Relaxed point defects in WNb11B12 (Pm)

Each is one defect in a periodic cell, named by the atoms that it adds and removes. Nearby atoms may have rearranged, and its site needn't be the most stable one. Unless it was free, the lattice is the bulk crystal's, which may come from another functional.

One interstitial O atom (B12Nb11OW), relaxed in r2SCAN with the lattice free:
25
Lattice="0.036 0 4.7899 6.2028 0 0.0471 0 9.4819 0" pbc="T T T"
B 2.907 1.544 0.485
B 3.027 4.73 0.541
B 2.907 7.916 0.485
Nb 1.127 3.058 0.633
Nb 1.127 6.403 0.633
W 1.097 9.471 0.604
Nb 4.207 3.134 1.81
Nb 4.207 6.326 1.81
Nb 4.192 9.471 1.828
B 6.024 1.531 1.938
B 6.024 7.929 1.938
B 6.012 4.73 2.08
B 0.157 3.085 2.754
B 0.157 6.375 2.754
B 0.214 9.471 2.826
Nb 2.051 4.73 2.945
Nb 2.033 1.551 3.002
Nb 2.033 7.909 3.002
Nb 5.149 1.545 4.222
Nb 5.05 4.73 4.173
Nb 5.149 7.915 4.222
B 3.315 3.14 4.33
B 3.315 6.32 4.33
B 3.308 9.471 4.343
O 0.787 4.73 4.499
